Monoclinic MgMn2Cl6 from first principles

The starting structure is a guess, made by putting other elements into another crystal's structure, and relaxing or resizing it with learned potentials.

How was it computed?
Our DFT code relaxed the cell in r2SCAN+rVV10, with our DFT code's soft PAW datasets, plane waves to 500 eV, Gaussian smearing of 0.1 eV. That geometry also served for the hybrid HSE06 (our DFT code). A copy was also relaxed with rVV10 (our DFT code).

Computing times, on virtual CPUs of a shared AMD EPYC server
Method | k-points | One run
r2SCAN+rVV10 (our DFT code) | 8×5×8 | 3.5 min on 2 CPUs
rVV10 (our DFT code) | 8×5×8 | 69 s on 2 CPUs
MS-B86bl (VASP) | 8×5×8 | not given
r2SCAN (our DFT code) | 8×5×8 | 3.7 min on 4 CPUs
HSE06 (our DFT code) | 5×3×5 | 51 s on 4 CPUs
CAM-B3LYP (VASP) | 4×2×4 | not given
HSE06+BSE (VASP) | 6×3×6 | not given
PBEsol+DMFT (w2dynamics) | 10×6×10 | not given
One run is the wall time to compute the 9-atom cell from scratch, at fixed geometry with those k-points, plus any analysis of its bands, orbitals and charges, which differs between methods. Semilocal runs correct the energies, forces and stresses of CAM-B3LYP (VASP) for a coarse k-mesh, and a single run's time leaves them out. The time of a method with +BSE in its name includes its semilocal bands and screening, but not the run whose gap it borrows. DMFT's k-points and times are for primitive cells, which can have fewer atoms, and one run covers its bands and all the iterations of its loop.

The formation energy's elemental references include antiferromagnetic fcc Mn. Bulk MgMn2Cl6 was computed with parallel spins. At its relaxed geometry under rVV10, the lower of two antiparallel starts ends about 15 meV per magnetic atom lower, so the moment, gap and stability given are not the ground state's.

Where are the atoms?
data_MgMn2Cl6
_symmetry_space_group_name_H-M 'C2/m'
_symmetry_Int_Tables_number 12
_cell_length_a 15.709
_cell_length_b 3.653
_cell_length_c 7.191
_cell_angle_alpha 90
_cell_angle_beta 101.89
_cell_angle_gamma 90
loop_
_atom_site_label
_atom_site_fract_x
_atom_site_fract_y
_atom_site_fract_z
Mg1 0 0 0
Cl1 0.1626 0 0.0879
Cl2 0.1692 0 0.577
Cl3 0.5019 0 0.2395
Mn1 0.6661 0 0.3325

What is known of its stability?
At 0 K, rVV10 finds no imaginary vibration at the zone centre.

What does the calculation predict?
Property | r2SCAN+rVV10 | HSE06 | rVV10
Band gap (eV) | 2.89 | 4.65 | 1.64
Formation energy (eV/atom) | −1.867 | n/a | −1.518
Spin moment per atom (μB) | 1.11 | 1.11 | 1.11
Volume per atom (Å³) | 22.43 | n/a | 22.69

In r2SCAN+rVV10 the valence edge is mainly Cl p and Mn d; the conduction edge is mainly Mn d. CAM-B3LYP typically makes a semiconductor's gap 2.5 eV too wide. The hybrid CAM-B3LYP in the program VASP disagrees on the band gap, giving 7.71 eV. Dynamical mean-field theory (PBEsol+DMFT in w2dynamics; U = 6.8 eV and J = 0.76 eV on Mn d; a static U of 4 eV on Cl p) describes the paramagnet at 600 K. Such results depend on U and J, and a gap is typically 0.6 eV off. The paramagnet is an insulator, whose states are 43% Mn d just below the gap and 91% just above. It has a gap of about 5.6 eV and unscreened d moments of up to 4.9 μB. Excitons were added by the Bethe-Salpeter equation (HSE06+BSE, in VASP), on r2SCAN bands moved rigidly to the gap of HSE06. In tests, such excitons' binding energies lay 10 to 90% above those of published calculations. The ions are held still. In a polar crystal their screening weakens the real binding, at times severalfold if it is well under 1 eV. In a magnet the binding energy is rough, and excitons that flip a spin are left out. The equation's k-mesh and limited bands can put its refractive index 5% off, or 10% near the absorption edge. HSE06's gap is often 1 to 3 eV too narrow in a wide-gap crystal, and about 1 eV in a thin film, which puts the excitons too low by as much, and an index up to 15% too high. In HSE06+BSE, the lowest direct exciton's binding energy is 1.21 eV, the lowest bright exciton's energy is 5.11 eV and the mean refractive index at 589 nm is 1.80. The binding energy counts from the smallest direct gap, and that exciton is dark or weak.